Relaxed structures from a DFT study of the gas-phase insertion SiBr4 + SiCl2 → SiBr3SiBrCl2

They can include metastable forms and fragments. Learned potentials proposed many of the starting structures.

A free molecule (4 Br, 2 Cl and 2 Si atoms, singlet), relaxed in ωB97X-D3(BJ):
8
pbc="F F F"
Cl -2.638 0.303 0.008
Si -0.817 -0.063 0.822
Cl -0.433 1.297 2.276
Br -0.767 -2.082 1.658
Si 0.795 0.099 -0.816
Br 0.361 -1.374 -2.374
Br 2.749 -0.301 0.081
Br 0.75 2.12 -1.655
